Relaxed structures: GaSb/Hg0.4375Cd0.5625S0.6875Te0.3125 on InAs(110)

Each layer is strained to the substrate's lattice, and an alloy is one quasirandom cell.

A superlattice of the two layers (Cd18Ga32Hg14S22Sb32Te10), relaxed in r2SCAN:
128
Lattice="8.6069 0 0 0 12.172 0 0 0 34.5176" pbc="T T T"
Ga 4.299 6.332 1.023
Ga 0.031 0.081 1.15
Sb 6.451 4.83 1.129
Ga 0.001 6.322 1.051
Sb 2.159 10.72 1.096
Ga 4.275 0.093 1.209
Sb 2.153 4.837 1.212
Sb 6.454 10.808 1.318
Sb 0.012 1.735 3.228
Sb 4.292 1.739 3.271
Ga 2.151 3.283 3.336
Ga 6.455 3.256 3.265
Sb 0.01 7.812 3.264
Sb 4.301 7.813 3.25
Ga 2.155 9.344 3.328
Ga 6.461 9.3 3.439
Ga 0.003 0.23 5.419
Ga 4.303 0.23 5.448
Ga 0.001 6.269 5.413
Ga 4.305 6.27 5.408
Sb 6.458 4.743 5.459
Sb 2.152 4.754 5.513
Sb 2.154 10.87 5.478
Sb 6.456 10.878 5.531
Sb 0.005 1.722 7.606
Sb 4.308 1.725 7.621
Ga 6.462 3.249 7.65
Sb 0.001 7.809 7.573
Sb 4.31 7.803 7.581
Ga 2.157 9.334 7.635
Ga 2.156 3.244 7.673
Ga 6.459 9.335 7.664
Ga 0.002 6.304 9.74
Ga 0.002 0.194 9.762
Ga 4.305 0.187 9.763
Sb 2.15 4.776 9.819
Sb 6.461 4.773 9.816
Ga 4.305 6.299 9.759
Sb 2.152 10.835 9.818
Sb 6.459 10.84 9.827
Sb 0.003 1.719 11.92
Sb 4.305 1.73 11.897
Sb 0.003 7.805 11.913
Sb 4.307 7.809 11.93
Ga 2.154 3.249 11.98
Ga 6.458 3.251 11.998
Ga 2.155 9.335 12.011
Ga 6.459 9.331 11.997
Ga 0.001 6.255 14.041
Ga 0.001 0.195 14.072
Ga 4.305 0.251 14.06
Ga 4.304 6.312 14.096
Sb 2.167 4.755 14.157
Sb 6.441 4.753 14.195
Sb 2.17 10.86 14.191
Sb 6.439 10.864 14.154
Sb 8.602 1.742 16.204
Sb 0.002 7.814 16.151
Sb 4.307 1.642 16.279
Ga 2.188 3.197 16.316
Sb 4.305 7.715 16.316
Ga 2.184 9.27 16.345
Ga 6.425 9.268 16.277
Ga 6.418 3.211 16.395
Hg 8.564 6.042 18.179
Cd 4.311 11.82 18.218
Hg 0.004 12.102 18.202
S 2.122 4.436 18.286
S 6.488 10.427 18.285
S 6.472 4.401 18.408
Cd 4.309 5.854 18.41
S 2.129 10.418 18.381
Cd 6.466 8.718 20.219
Cd 1.947 2.846 20.284
S 0.012 7.39 20.438
Cd 2.142 8.81 20.445
Te 4.259 1.292 20.482
S 8.577 1.295 20.481
S 4.297 7.395 20.466
Hg 6.537 2.892 20.643
Te 6.473 10.322 22.515
Cd 0.179 11.918 22.49
Te 2.186 4.485 22.555
S 6.495 4.568 22.614
S 2.096 10.225 22.613
Cd 4.461 6.119 22.681
Hg 8.579 6.145 22.701
Cd 4.092 11.774 22.688
Hg 6.475 3.134 24.737
Te 0.004 1.308 24.809
Cd 2.133 8.855 24.82
Te 4.37 1.262 24.895
Hg 2.212 2.996 24.913
S 4.274 7.403 24.882
S 8.604 7.438 24.894
Hg 6.436 8.858 24.859
S 2.147 4.505 26.965
S 6.453 4.472 26.96
Cd 4.307 5.886 26.975
Hg 8.589 5.906 26.971
S 2.123 10.291 26.958
S 6.479 10.292 26.984
Cd 4.31 11.616 27.035
Hg 8.582 11.812 27.036
Cd 1.959 2.86 28.88
Cd 6.46 8.662 28.913
Cd 2.145 8.798 29.037
Te 4.256 1.278 29.142
S 8.575 1.3 29.055
Hg 6.51 2.93 29.086
S 0.022 7.38 29.084
S 4.281 7.376 29.057
S 6.487 4.546 31.134
Cd 0.147 11.901 31.069
Te 2.186 4.451 31.193
S 2.087 10.228 31.179
Te 6.493 10.25 31.202
Cd 4.457 6.076 31.273
Cd 4.128 11.706 31.337
Hg 8.57 6.064 31.351
Te 4.356 1.367 33.445
Te 8.583 1.366 33.366
Hg 6.486 3.31 33.407
Cd 2.137 8.958 33.432
S 4.3 7.47 33.492
S 8.592 7.492 33.555
Hg 2.159 3.103 33.677
Hg 6.444 9.095 33.761
